Relaxed surfaces of SbSeO3F3 (P-3)

Miller indices refer to the conventional cell with roughly a = 5.0 Å, c = 11.0 Å. A slab's termination, or an adsorbate's site, needn't be the most stable one. Unless it was free, the lattice is the bulk crystal's, which may come from another functional.

A (0001) slab (6 F, 6 O, 2 Sb and 2 Se atoms), relaxed in r2SCAN+rVV10:
16
Lattice="4.908 0 0 -2.454 4.2505 0 0 0 22.4241" pbc="T T F"
F 3.319 0.057 7.123
F 0.844 1.347 7.123
F 3.199 2.846 7.123
Sb 0 0 8.08
O -0.665 1.413 9.391
O 1.563 2.969 9.391
O -0.898 4.12 9.391
Se 0 2.834 10.058
Se 2.454 1.417 12.366
O 3.352 0.131 13.034
O 0.891 1.282 13.034
O 3.119 2.838 13.034
Sb 0 0 14.344
F -0.745 1.404 15.301
F 1.61 2.903 15.301
F -0.865 4.193 15.301

A (0001) slab (6 F, 6 O, 2 Sb and 2 Se atoms), relaxed in r2SCAN+rVV10:
16
Lattice="4.908 0 0 -2.454 4.2505 0 0 0 22.7008" pbc="T T F"
Se 2.454 1.417 7.132
O 3.353 0.131 7.794
O 0.891 1.281 7.794
O 3.117 2.838 7.794
Sb 0 0 9.106
F -0.744 1.404 10.066
F 1.61 2.904 10.066
F -0.866 4.192 10.066
F 3.32 0.058 12.635
F 0.844 1.346 12.635
F 3.198 2.846 12.635
Sb 0 0 13.595
O -0.663 1.412 14.907
O 1.563 2.97 14.907
O -0.899 4.119 14.907
Se 0 2.834 15.569
